Relaxed structures: P4/nmm PaAs2(001) on Fm-3m PaAs(100)

1 cell of PaAs2(001) on 1 of PaAs(100), with [010] along [011]; the film is strained by +2.0% and +2.0% in the plane and −1.4% along its normal. The learned potential PET-MAD placed the film on the substrate, for up to three pairs of terminations. DFT then relaxed up to 6 Å on each side of the interface, with the rest of the substrate held and the rest of the film rigid, and the same atoms of each slab alone.

The interface (12 As and 8 Pa atoms), relaxed in r2SCAN+rVV10:
20
Lattice="4.0782 0 0 0 4.0782 0 0 0 38.4" pbc="T T F"
As 0.005 4.049 6.621
Pa 2.049 2.017 6.991
Pa 0.011 0 9.621
As 2.045 2.04 9.73
As 0.009 0.003 12.466
Pa 2.046 2.042 12.595
Pa 0.008 0.003 15.317
As 2.048 2.042 15.581
As 0.011 0.005 18.104
Pa 2.049 2.043 18.634
As 2.044 0.002 20.881
As 0.012 2.044 20.881
Pa 0.008 0.003 23.131
As 2.048 2.042 23.78
As 0.012 0.001 26.041
Pa 2.053 2.04 26.691
As 0.016 2.037 28.927
As 2.043 4.073 28.926
Pa 0.006 0.007 31.112
As 2.042 2.044 31.837

The strained slab of P4/nmm PaAs2(001) alone (8 As and 4 Pa atoms), relaxed in r2SCAN+rVV10:
12
Lattice="4.0782 0 0 0 4.0782 0 0 0 26.88" pbc="T T F"
As 0.014 4.075 6.459
Pa 2.053 2.038 7.208
As 0.015 2.037 9.407
As 2.051 4.077 9.407
Pa 0.014 4.077 11.659
As 2.054 2.038 12.309
As 0.018 4.076 14.57
Pa 2.059 2.036 15.22
As 0.022 2.033 17.456
As 2.05 4.069 17.455
Pa 0.012 0.004 19.641
As 2.048 2.041 20.366
